Relaxed crystal structures

BeAlTiO4 (Pnma), relaxed in r2SCAN+U:
{"group": "Pnma", "cell": {"a": 9.975, "b": 5.682, "c": 4.491}, "sites": [["Al", "4a", 0, 0, 0], ["Ti", "4c", 0.2725, 0.25, 0.9875], ["Be", "4c", 0.0859, 0.25, 0.4247], ["O", "4c", 0.0805, 0.25, 0.7737], ["O", "4c", 0.4402, 0.25, 0.2565], ["O", "8d", 0.1556, 0.0227, 0.2539]]}

BeScAlO4 (Pnma), no spin, relaxed in r2SCAN+U:
{"group": "Pnma", "cell": {"a": 10.056, "b": 5.737, "c": 4.555}, "sites": [["Al", "4a", 0, 0, 0], ["Sc", "4c", 0.275, 0.25, 0.9876], ["Be", "4c", 0.0831, 0.25, 0.4213], ["O", "4c", 0.0794, 0.25, 0.7687], ["O", "4c", 0.4377, 0.25, 0.2658], ["O", "8d", 0.1512, 0.0247, 0.251]]}

AlTiSiO5 (Pnma), relaxed in r2SCAN+U:
{"group": "Pbnm", "cell": {"a": 7.791, "b": 8.038, "c": 5.895}, "sites": [["Ti", "4a", 0, 0, 0], ["Al", "4c", 0.1298, 0.353, 0.25], ["Si", "4c", 0.1513, 0.3443, 0.75], ["O", "4c", 0.3521, 0.3986, 0.75], ["O", "4c", 0.3363, 0.4431, 0.25], ["O", "4c", 0.4665, 0.0051, 0.75], ["O", "8d", 0.1179, 0.2376, 0.5143]]}

BeAlTiO3(BO3) (R3), relaxed in r2SCAN+U:
{"group": "R3", "cell": {"a": 4.61, "c": 13.953}, "sites": [["Ti", "3a", 0, 0, 0], ["Al", "3a", 0, 0, 0.4899], ["B", "3a", 0, 0, 0.2361], ["Be", "3a", 0, 0, 0.745], ["O", "9b", 0.2974, 0.9921, 0.2365], ["O", "9b", 0.6702, 0.0053, 0.7408]]}

AlTi(BO3)2 (P2/c), relaxed in r2SCAN+U:
{"group": "P2/c", "cell": {"a": 5.483, "b": 4.584, "c": 7.137, "beta": 103.98}, "sites": [["Al", "2a", 0, 0, 0], ["Ti", "2b", 0.5, 0.5, 0], ["B", "2f", 0.5, 1.0011, 0.25], ["B", "2e", 0, 0.5068, 0.25], ["O", "2f", 0.5, 0.3011, 0.25], ["O", "2e", 0, 0.2052, 0.25], ["O", "4g", 0.6648, 0.8585, 0.3963], ["O", "4g", 0.1375, 0.6632, 0.4057]]}

AlTi(BO3)2 (C2/c), relaxed in r2SCAN+U:
{"group": "C2/c", "cell": {"a": 8.786, "b": 7.884, "c": 4.801, "beta": 106.97}, "sites": [["Al", "4e", 0, 0.9042, 0.25], ["Ti", "4e", 0, 0.3234, 0.25], ["B", "8f", 0.2919, 0.0919, 0.2376], ["O", "8f", 0.1179, 0.0926, 0.1441], ["O", "8f", 0.3693, 0.2482, 0.3454], ["O", "8f", 0.3552, 1.0279, -0.0021]]}

ScAlB2O6 (C2/c), no spin, relaxed in r2SCAN+U:
{"group": "C2/c", "cell": {"a": 8.793, "b": 7.964, "c": 4.813, "beta": 106.55}, "sites": [["Al", "4e", 0, 0.9031, 0.25], ["Sc", "4e", 0, 0.3258, 0.25], ["B", "8f", 0.2898, 0.0924, 0.2314], ["O", "8f", 0.1167, 0.0903, 0.1416], ["O", "8f", 0.365, 0.2478, 0.3377], ["O", "8f", 0.3529, 1.029, -0.0088]]}

ScAlB2O6 (R-3), no spin, relaxed in r2SCAN+U:
{"group": "R-3", "cell": {"a": 4.603, "c": 14.595}, "sites": [["Sc", "3a", 0, 0, 0], ["Al", "3b", 0, 0, 0.5], ["B", "6c", 0, 0, 0.2425], ["O", "18f", 0.0227, 0.3098, 0.2443]]}
